Relaxed surfaces of SrGa12O19 (P63mc)

Miller indices refer to the conventional cell with roughly a = 5.9 Å, c = 23.1 Å. A slab's termination, or an adsorbate's site, needn't be the most stable one. Unless it was free, the lattice is the bulk crystal's, which may come from another functional.

A (11-20) slab (96 Ga, 152 O and 8 Sr atoms), relaxed in r2SCAN:
256
Lattice="10.0407 0 0 0 22.8161 0 0 0 27.2621" pbc="T T F"
Sr 4.043 0.006 7.436
Sr 5.998 11.414 7.436
O 3.072 2.356 7.501
O 6.971 9.06 7.514
O 6.968 13.764 7.501
O 3.07 20.468 7.514
O 5.976 4.429 7.721
O 4.047 7.029 7.719
O 4.064 15.837 7.721
O 5.994 18.437 7.719
Ga 4.546 3.386 8.005
Ga 5.489 8.047 8.03
Ga 5.495 14.794 8.005
Ga 4.552 19.455 8.03
O 1.74 0.013 8.448
O 8.301 11.421 8.448
O 5.405 1.769 8.564
O 4.673 9.668 8.636
O 4.636 13.177 8.564
O 5.368 21.076 8.636
Ga 1.932 1.899 8.875
Ga 8.111 9.533 8.882
Ga 8.109 13.307 8.875
Ga 1.93 20.941 8.882
O 8.074 0.005 9.035
O 1.967 11.413 9.035
O 0.094 1.996 9.14
O 9.948 9.445 9.145
O 9.946 13.404 9.14
O 0.093 20.853 9.145
Ga 6.757 5.129 9.191
Ga 3.259 6.314 9.182
Ga 3.284 16.537 9.191
Ga 6.782 17.722 9.182
O 3.53 4.426 9.264
O 8.594 4.647 9.257
O 1.428 6.815 9.254
O 6.472 7.009 9.309
O 6.511 15.834 9.264
O 1.447 16.055 9.257
O 8.612 18.223 9.254
O 3.569 18.417 9.309
Ga 9.995 0.011 9.366
Ga 0.046 11.419 9.366
Ga 6.845 1.372 9.54
Ga 3.196 12.78 9.54
Ga 10.033 5.731 9.619
Ga 3.243 10.089 9.611
Ga 0.008 17.139 9.619
Ga 6.798 21.497 9.611
Ga 9.453 3.133 10.508
Ga 0.594 8.316 10.52
Ga 0.588 14.541 10.508
Ga 9.447 19.725 10.52
O 2.605 2.121 10.589
O 7.451 9.322 10.598
O 7.436 13.529 10.589
O 2.59 20.73 10.598
O 6.13 0.063 10.741
O 7.715 2.402 10.726
O 0.793 4.471 10.721
O 9.24 6.992 10.715
O 3.911 11.471 10.741
O 2.326 13.81 10.726
O 9.248 15.879 10.721
O 0.801 18.4 10.715
Ga 3.921 3.389 10.794
O 5.814 4.475 10.789
O 4.145 6.894 10.793
Ga 6.103 8.09 10.824
O 2.321 9.074 10.769
Ga 6.119 14.797 10.794
O 4.226 15.883 10.789
O 5.895 18.302 10.793
Ga 3.938 19.498 10.824
O 7.72 20.482 10.769
O 0.681 0.019 11.081
O 9.36 11.427 11.081
Ga 4.939 0.332 12.117
O 4.995 2.339 12.068
Ga 6.757 3.328 12.129
Ga 5.006 5.724 12.094
O 5.019 9.012 12.072
Ga 5.102 11.74 12.117
O 5.046 13.747 12.068
Ga 3.284 14.737 12.129
Ga 5.035 17.132 12.094
O 5.022 20.42 12.072
Ga 1.643 1.364 12.223
O 10.035 2.336 12.16
O 3.401 4.533 12.203
O 8.357 4.492 12.235
Ga 1.611 5.122 12.247
Ga 8.415 6.332 12.228
O 6.624 6.863 12.177
Ga 3.289 8.113 12.151
O 0.002 9.125 12.168
Ga 8.379 10.083 12.202
Ga 8.398 12.772 12.223
O 0.006 13.744 12.16
O 1.683 15.9 12.235
O 6.64 15.941 12.203
Ga 8.43 16.53 12.247
Ga 1.626 17.74 12.228
O 3.417 18.271 12.177
Ga 6.752 19.521 12.151
O 10.039 20.533 12.168
Ga 1.662 21.491 12.202
O 3.15 0.047 12.339
O 1.664 6.959 12.265
O 6.891 11.455 12.339
O 8.377 18.367 12.265
Sr 1.614 11.375 12.408
Sr 8.426 22.783 12.408
Ga 9.206 3.279 13.547
O 5.758 4.514 13.469
O 4.264 6.893 13.49
Ga 0.835 14.687 13.547
O 4.283 15.922 13.469
O 5.776 18.301 13.49
O 0.883 0.056 13.612
O 7.549 2.334 13.566
Ga 0.804 8.196 13.583
O 2.487 9.112 13.601
O 9.158 11.464 13.612
O 2.492 13.742 13.566
Ga 9.237 19.604 13.583
O 7.553 20.52 13.601
O 5.903 0.056 13.65
O 2.529 2.334 13.696
Ga 4.185 3.279 13.715
Ga 5.824 8.196 13.679
O 7.508 9.112 13.661
O 4.137 11.464 13.65
O 7.512 13.742 13.696
Ga 5.855 14.687 13.715
Ga 4.216 19.604 13.679
O 2.533 20.52 13.661
O 0.737 4.514 13.793
O 9.285 6.893 13.773
O 9.303 15.922 13.793
O 0.756 18.301 13.773
O 8.17 0.047 14.923
Sr 6.635 11.375 14.854
O 1.87 11.455 14.923
Sr 3.406 22.783 14.854
Ga 6.663 1.364 15.039
O 3.337 4.492 15.027
Ga 6.631 5.122 15.015
Ga 3.394 6.332 15.034
O 6.684 6.959 14.997
Ga 3.377 12.772 15.039
O 6.704 15.9 15.027
Ga 3.41 16.53 15.015
Ga 6.646 17.74 15.034
O 3.357 18.367 14.997
Ga 9.959 0.332 15.145
O 5.014 2.336 15.103
Ga 1.736 3.328 15.133
O 8.421 4.533 15.059
O 1.603 6.863 15.085
Ga 8.309 8.113 15.111
O 5.022 9.125 15.094
Ga 3.359 10.083 15.06
Ga 0.081 11.74 15.145
O 5.026 13.744 15.103
Ga 8.304 14.737 15.133
O 1.619 15.941 15.059
O 8.437 18.271 15.085
Ga 1.732 19.521 15.111
O 5.019 20.533 15.094
Ga 6.682 21.491 15.06
O 10.016 2.339 15.194
Ga 10.027 5.724 15.168
O 10.039 9.012 15.19
O 0.025 13.747 15.194
Ga 0.014 17.132 15.168
O 0.002 20.42 15.19
O 5.701 0.019 16.181
O 4.339 11.427 16.181
Ga 1.082 8.09 16.439
Ga 8.958 19.498 16.439
O 1.11 0.063 16.522
O 2.694 2.402 16.536
Ga 8.942 3.389 16.468
O 0.794 4.475 16.474
O 5.813 4.471 16.541
O 9.166 6.894 16.469
O 4.219 6.992 16.547
O 7.341 9.074 16.493
O 8.931 11.471 16.522
O 7.346 13.81 16.536
Ga 1.099 14.797 16.468
O 4.228 15.879 16.541
O 9.247 15.883 16.474
O 0.875 18.302 16.469
O 5.821 18.4 16.547
O 2.699 20.482 16.493
O 7.625 2.121 16.673
Ga 5.614 8.316 16.742
O 2.43 9.322 16.664
O 2.415 13.529 16.673
Ga 4.427 19.725 16.742
O 7.61 20.73 16.664
Ga 4.432 3.133 16.755
Ga 5.608 14.541 16.755
Ga 5.012 5.731 17.643
Ga 5.028 17.139 17.643
Ga 1.824 1.372 17.722
Ga 8.263 10.089 17.651
Ga 8.216 12.78 17.722
Ga 1.778 21.497 17.651
Ga 4.975 0.011 17.896
Ga 5.066 11.419 17.896
O 8.55 4.426 17.998
O 3.573 4.647 18.006
O 6.449 6.815 18.008
O 1.451 7.009 17.953
O 1.491 15.834 17.998
O 6.467 16.055 18.006
O 3.592 18.223 18.008
O 8.589 18.417 17.953
O 5.115 1.996 18.122
Ga 1.737 5.129 18.071
Ga 8.28 6.314 18.081
O 4.927 9.445 18.118
O 4.926 13.404 18.122
Ga 8.304 16.537 18.071
Ga 1.761 17.722 18.081
O 5.113 20.853 18.118
O 3.053 0.005 18.227
O 6.987 11.413 18.227
Ga 6.952 1.899 18.387
Ga 3.09 9.533 18.38
Ga 3.088 13.307 18.387
Ga 6.951 20.941 18.38
O 9.693 9.668 18.626
O 0.348 21.076 18.626
O 0.385 1.769 18.698
O 9.656 13.177 18.698
O 6.76 0.013 18.814
O 3.281 11.421 18.814
Ga 0.468 8.047 19.232
Ga 9.572 19.455 19.232
Ga 9.566 3.386 19.258
Ga 0.475 14.794 19.258
O 0.956 4.429 19.541
O 9.067 7.029 19.543
O 9.085 15.837 19.541
O 0.973 18.437 19.543
O 1.95 9.06 19.749
O 8.09 20.468 19.749
Sr 9.063 0.006 19.826
O 8.093 2.356 19.761
Sr 0.977 11.414 19.826
O 1.948 13.764 19.761

A (0001) slab (24 Ga, 38 O and 2 Sr atoms), relaxed in r2SCAN with the first 38 atoms held:
64
Lattice="5.797 0 0 -2.8985 5.0204 0 0 0 36.9956" pbc="T T F"
Ga 0 0 12.039
Ga 2.899 1.673 12.657
O 1.354 0.782 13.223
O 4.443 0.782 13.223
O 2.899 3.457 13.223
O 0 3.347 13.294
Ga 0 1.684 14.535
Ga -1.44 4.178 14.535
Ga 1.44 4.178 14.535
O 0 0 15.428
O -1.411 2.532 15.463
O 1.411 2.532 15.463
O 0 4.977 15.463
Ga 2.899 1.673 16.37
Sr 0 3.347 17.708
O 1.583 0.914 17.751
O 4.214 0.914 17.751
O 2.899 3.192 17.751
Ga 0 0 17.888
Ga 2.899 1.673 19.108
O 0 0 20.008
O -1.41 2.533 20.02
O 1.41 2.533 20.02
O 0 4.975 20.02
Ga 0 1.695 20.953
Ga -1.431 4.173 20.953
Ga 1.431 4.173 20.953
O 1.349 0.779 22.237
O 4.448 0.779 22.237
O 0 3.347 22.182
O 2.899 3.462 22.237
Ga 2.899 1.673 22.823
Ga 0 0 23.447
Ga 0 3.347 24.065
O 0 1.564 24.631
O -1.544 4.239 24.631
O 1.544 4.239 24.631
O 2.899 1.673 24.702
Ga 0 3.347 8.12
O 2.899 0.065 8.546
O 1.505 2.478 8.546
O 4.292 2.478 8.546
O 0 0 8.672
Ga 1.451 0.838 9.525
Ga 4.346 0.838 9.525
Ga 2.899 3.344 9.525
O 2.899 1.673 10.716
O 0 1.581 10.822
O -1.53 4.23 10.822
O 1.53 4.23 10.822
Ga 0 3.347 11.464
Ga 1.485 0.858 25.953
Ga 4.312 0.858 25.953
Ga 2.899 3.305 25.953
O 0 0 26.79
O 2.899 0.042 26.896
O 1.486 2.489 26.896
O 4.311 2.489 26.896
Ga 0 3.347 28.097
Ga 0 0 28.767
Sr 2.899 1.673 29.049
O 0 1.749 29.175
O -1.384 4.146 29.175
O 1.384 4.146 29.175

A (0001) slab (24 Ga, 38 O and 2 Sr atoms), relaxed in r2SCAN with the first 38 atoms held:
64
Lattice="5.797 0 0 -2.8985 5.0204 0 0 0 36.8783" pbc="T T F"
O 0 1.558 12.229
O 2.899 1.673 12.174
O -1.549 4.241 12.229
O 1.549 4.241 12.229
Ga 0 3.347 12.815
Ga 0 0 13.439
Ga 2.899 1.673 14.057
O 1.354 0.782 14.623
O 4.443 0.782 14.623
O 2.899 3.457 14.623
O 0 3.347 14.694
Ga 0 1.684 15.935
Ga -1.44 4.178 15.935
Ga 1.44 4.178 15.935
O 0 0 16.828
O -1.411 2.532 16.863
O 1.411 2.532 16.863
O 0 4.977 16.863
Ga 2.899 1.673 17.77
Sr 0 3.347 19.108
O 1.583 0.914 19.151
O 4.214 0.914 19.151
O 2.899 3.192 19.151
Ga 0 0 19.288
Ga 2.899 1.673 20.508
O 0 0 21.408
O -1.41 2.533 21.421
O 1.41 2.533 21.421
O 0 4.975 21.421
Ga 0 1.695 22.353
Ga -1.431 4.173 22.353
Ga 1.431 4.173 22.353
O 1.349 0.779 23.637
O 4.448 0.779 23.637
O 0 3.347 23.582
O 2.899 3.462 23.637
Ga 2.899 1.673 24.223
Ga 0 0 24.847
O 0 1.751 7.7
O -1.382 4.145 7.7
O 1.382 4.145 7.7
Sr 2.899 1.673 7.838
Ga 0 0 8.115
Ga 0 3.347 8.799
O 2.899 0.046 9.971
O 1.489 2.487 9.971
O 4.308 2.487 9.971
O 0 0 10.075
Ga 1.484 0.857 10.93
Ga 4.313 0.857 10.93
Ga 2.899 3.306 10.93
Ga 0 3.347 25.423
O 0 1.577 26.044
O -1.532 4.232 26.044
O 1.532 4.232 26.044
O 2.899 1.673 26.146
Ga 1.452 0.838 27.356
Ga 4.345 0.838 27.356
Ga 2.899 3.344 27.356
O 0 0 28.202
O 2.899 0.055 28.312
O 1.497 2.482 28.312
O 4.3 2.482 28.312
Ga 0 3.347 28.821

A (11-26) slab (120 Ga, 190 O and 10 Sr atoms), relaxed in r2SCAN with the first 122 atoms held:
320
Lattice="10.0407 0 0 0 28.6884 0 0 0 27.035" pbc="T T F"
O 5.02 0.063 11.399
O 9.995 0.073 11.407
O 0 14.407 11.399
O 5.066 14.417 11.407
O 0.779 2.775 11.518
Ga 0.842 7.425 11.532
Ga 5.863 7.413 11.547
Ga 8.367 9.757 11.499
O 4.241 17.119 11.518
Ga 4.178 21.769 11.532
Ga 9.199 21.758 11.547
Ga 6.694 24.101 11.499
Ga 3.347 5.047 11.554
Ga 1.673 19.391 11.554
O 5.799 2.654 11.677
O 9.262 16.998 11.677
O 1.564 5.497 11.897
O 6.694 5.554 11.94
O 3.457 19.841 11.897
O 8.367 19.898 11.94
Ga 6.715 0.815 11.972
Ga 8.346 15.159 11.972
O 7.509 8.134 12.132
O 2.488 8.18 12.072
O 2.532 22.524 12.072
O 7.552 22.479 12.132
Sr 1.673 10.821 12.31
O 6.849 10.856 12.337
Sr 3.347 25.165 12.31
O 8.212 25.2 12.337
Ga 5.02 10.964 12.419
Ga 0 25.308 12.419
O 7.508 13.563 12.529
O 7.553 27.907 12.529
O 2.488 13.515 12.591
O 2.533 27.859 12.591
O 8.367 1.792 12.717
Ga 8.356 6.541 12.692
O 6.694 16.136 12.717
Ga 6.705 20.885 12.692
O 3.462 1.836 12.751
O 1.558 16.18 12.751
O 9.259 4.676 12.974
O 5.802 19.02 12.974
Ga 1.673 2.302 13.106
O 4.239 4.561 13.125
Ga 0.847 14.269 13.14
Ga 5.868 14.292 13.11
Ga 3.347 16.646 13.106
O 0.782 18.905 13.125
Ga 4.173 28.614 13.14
Ga 9.193 28.636 13.11
O 0 7.25 13.233
Ga 8.367 11.935 13.159
O 5.02 21.595 13.233
Ga 6.694 26.279 13.159
O 5.064 7.279 13.255
O 9.997 21.623 13.255
O 9.127 10.058 13.383
O 5.934 24.403 13.383
Ga 5.02 2.798 13.484
Ga 0 17.142 13.484
O 4.106 9.896 13.596
O 0.914 24.24 13.596
O 0.045 12.66 13.712
O 5.02 12.65 13.705
O 0 26.995 13.705
O 4.975 27.004 13.712
O 5.799 1.018 13.824
Ga 5.863 5.668 13.837
Ga 3.347 8 13.805
O 9.262 15.362 13.824
Ga 9.199 20.012 13.837
Ga 1.673 22.344 13.805
Ga 8.367 3.29 13.859
Ga 0.842 5.656 13.852
Ga 6.694 17.634 13.859
Ga 4.178 20.001 13.852
O 0.779 0.897 13.983
O 4.241 15.241 13.983
O 6.584 3.74 14.202
O 1.673 3.797 14.245
O 3.347 18.141 14.245
O 8.477 18.084 14.202
Ga 3.326 13.402 14.278
Ga 1.695 27.746 14.278
O 2.488 6.377 14.438
O 7.509 6.423 14.377
O 2.532 20.721 14.438
O 7.552 20.767 14.377
O 1.828 9.099 14.642
Sr 6.694 9.064 14.616
O 3.192 23.443 14.642
Sr 8.367 23.408 14.616
Ga 0 9.207 14.725
Ga 5.02 23.551 14.725
O 2.488 11.805 14.834
O 2.533 26.15 14.834
O 7.508 11.758 14.896
O 7.553 26.102 14.896
O 3.347 0.035 15.022
Ga 3.336 4.784 14.997
O 1.673 14.379 15.022
Ga 1.684 19.128 14.997
O 8.483 0.079 15.056
O 6.578 14.423 15.056
O 4.239 2.919 15.279
O 0.782 17.263 15.279
Ga 6.694 0.545 15.411
O 9.259 2.804 15.43
Ga 0.847 12.535 15.416
Ga 5.868 12.512 15.445
Ga 8.367 14.889 15.411
O 5.802 17.148 15.43
Ga 4.173 26.879 15.416
Ga 9.193 26.857 15.445
O 5.02 5.493 15.538
Ga 3.347 10.178 15.464
O 0 19.838 15.538
Ga 1.673 24.522 15.464
O 0.044 5.522 15.56
O 4.977 19.866 15.56
O 7.671 16.628 7.607
O 7.415 2.093 7.681
O 2.697 2.608 7.934
O 6.706 14.001 7.931
O 2.268 17.237 7.856
O 6.56 19.71 7.947
O 8.559 4.987 8.016
Sr 3.001 0.092 8.065
O 3.614 5.334 8.082
O 1.253 19.717 8.079
O 9.209 7.798 8.182
O 0.108 10.391 8.156
Ga 8.639 9.473 8.336
Ga 5.097 14.524 8.301
O 5.716 22.463 8.321
O 4.825 24.971 8.271
Ga 8.577 3.252 8.437
Ga 7.14 18.096 8.369
Ga 6.38 24.158 8.403
Ga 4.179 3.484 8.623
O 4.46 8.009 8.609
O 5.033 10.971 8.606
Ga 8.241 15.144 8.59
Ga 0.683 17.781 8.555
O 0.575 22.381 8.614
O 9.937 25.244 8.609
Ga 6.576 0.953 8.771
Ga 2.011 5.772 8.763
Ga 2.898 19.977 8.764
O 6.166 27.822 8.782
Ga 5.101 6.266 8.941
O 8.978 13.429 8.891
Ga 9.907 20.655 8.938
O 9.939 2.039 9.045
O 3.889 13.4 9.005
O 4.948 16.176 9.046
O 1.087 27.617 9.026
O 4.902 1.717 9.091
Ga 8.41 6.425 9.097
O 9.903 16.188 9.107
O 9.083 18.857 9.148
O 5.73 4.441 9.203
Ga 0.976 9.199 9.204
Ga 5.597 9.377 9.188
Ga 6.591 21.038 9.153
Ga 4.094 23.456 9.156
Ga 9.376 23.635 9.231
Ga 3.253 16.921 9.35
Ga 1.502 25.805 9.341
O 0.978 4.486 9.418
Ga 3.466 11.548 9.395
O 4.039 18.773 9.401
Ga 1.619 2.644 9.463
O 1.741 7.396 9.534
O 7.393 9.884 9.548
O 3.242 21.667 9.52
O 6.699 7.007 9.598
O 8.351 21.591 9.562
O 7.641 24.367 9.626
O 2.588 9.867 9.74
O 2.476 24.215 9.694
Sr 8.604 27.044 9.904
Sr 6.851 12.528 9.965
O 3.331 26.966 9.982
Ga 0.057 12.849 10.133
Ga 5.126 27.141 10.148
O 2.451 1.035 10.248
O 1.819 12.425 10.184
O 7.623 0.86 10.321
O 7.432 15.274 10.333
O 2.496 15.42 10.273
O 6.651 17.966 10.344
Ga 1.623 22.6 10.334
O 3.375 3.546 10.445
Ga 3.408 8.266 10.359
O 1.52 17.955 10.406
O 8.388 3.574 10.461
O 4.221 6.424 10.703
Ga 0.823 16.067 10.721
O 0.74 20.773 10.708
Ga 4.103 1.741 10.843
Ga 9.258 1.721 10.816
Ga 6.632 4.091 10.795
O 9.308 6.286 10.82
O 0.033 9.021 10.848
Ga 5.796 16.084 10.813
O 5.739 20.664 10.814
Ga 1.69 28.043 10.85
Ga 3.285 13.796 10.857
Ga 8.409 18.399 10.862
O 4.96 23.398 10.868
O 5.048 9.047 10.995
O 10.028 23.412 11.012
Ga 10.038 4.538 11.132
Ga 4.99 18.868 11.092
O 9.113 11.599 11.235
O 4.078 11.827 11.173
O 1.017 26.131 11.18
O 5.956 25.949 11.27
O 0.925 22.671 15.737
Ga 0.011 1.049 15.822
O 8.971 8.19 15.785
O 4.077 8.393 15.783
O 5.939 22.462 15.808
Ga 5.055 15.415 15.855
O 10.032 10.85 15.974
O 4.991 25.212 15.971
Ga 0.794 3.862 16.131
Ga 5.911 3.894 16.107
Ga 8.387 6.192 16.075
O 5.046 10.923 16.113
O 4.307 13.611 16.14
Ga 1.637 15.878 16.099
Ga 4.245 18.196 16.128
Ga 6.751 20.478 16.096
O 10.014 25.264 16.131
O 0.735 27.984 16.133
Ga 3.411 1.502 16.164
Ga 9.21 18.189 16.225
O 9.303 13.497 16.262
O 5.823 27.847 16.259
O 1.653 2.014 16.49
O 6.662 2.049 16.508
O 2.416 4.741 16.649
Ga 8.381 11.711 16.646
O 3.395 16.301 16.617
O 8.522 16.308 16.563
O 2.604 18.991 16.63
Ga 6.644 26.021 16.611
O 7.585 4.55 16.691
O 7.543 18.848 16.688
Ga 9.979 21.416 16.818
O 8.219 21.845 16.779
Sr 3.179 21.744 16.969
Sr 1.392 7.183 17.069
O 6.687 7.402 17.184
O 7.434 24.401 17.223
Ga 4.88 7.614 17.254
O 7.521 10.109 17.33
O 2.269 9.905 17.417
O 1.712 12.721 17.399
O 2.652 24.405 17.438
O 8.306 26.871 17.443
O 3.355 27.278 17.351
O 9.065 1.086 17.527
Ga 8.418 2.927 17.453
O 6.783 12.654 17.455
Ga 8.408 8.402 17.621
O 5.992 15.514 17.551
Ga 6.776 17.363 17.612
Ga 6.569 22.713 17.575
Ga 9.049 25.042 17.746
O 4.314 1.153 17.758
Ga 0.534 10.56 17.803
Ga 5.902 10.853 17.79
Ga 3.459 13.27 17.803
O 0.971 15.429 17.818
Ga 4.441 24.894 17.811
O 0.092 3.547 17.896
O 5.146 3.895 17.889
O 8.971 6.593 17.874
O 0.123 18.09 17.851
O 5.08 18.099 17.911
Ga 1.649 27.878 17.866
Ga 0.158 13.633 18.023
O 6.162 20.864 17.963
Ga 4.946 28.02 18.019
O 1.052 20.834 18.062
Ga 3.481 4.69 18.188
Ga 7.158 14.352 18.215
Ga 8.035 28.502 18.208
Ga 5.859 2.117 18.323
O 3.799 6.527 18.278
O 5.582 26.266 18.342
O 9.989 8.978 18.415
O 9.458 11.913 18.356
Ga 9.365 16.498 18.412
Ga 1.798 19.13 18.369
O 5.01 23.3 18.378
Ga 1.475 2.372 18.519
O 5.029 9.219 18.512
Ga 3.544 10.202 18.576
Ga 2.922 16.191 18.585
Ga 4.932 19.756 18.649
Ga 1.402 24.854 18.636
O 4.353 11.811 18.684
O 9.942 23.923 18.835
O 0.889 26.533 18.837
O 6.428 0.251 18.877
O 1.503 0.636 18.934
Sr 7.093 5.433 18.892
O 8.813 14.559 18.894
O 7.363 2.956 19.006
O 3.512 14.577 19.024
O 3.326 20.277 19.024
O 7.755 16.996 19.101
O 2.627 3.541 19.271
O 2.361 17.645 19.356
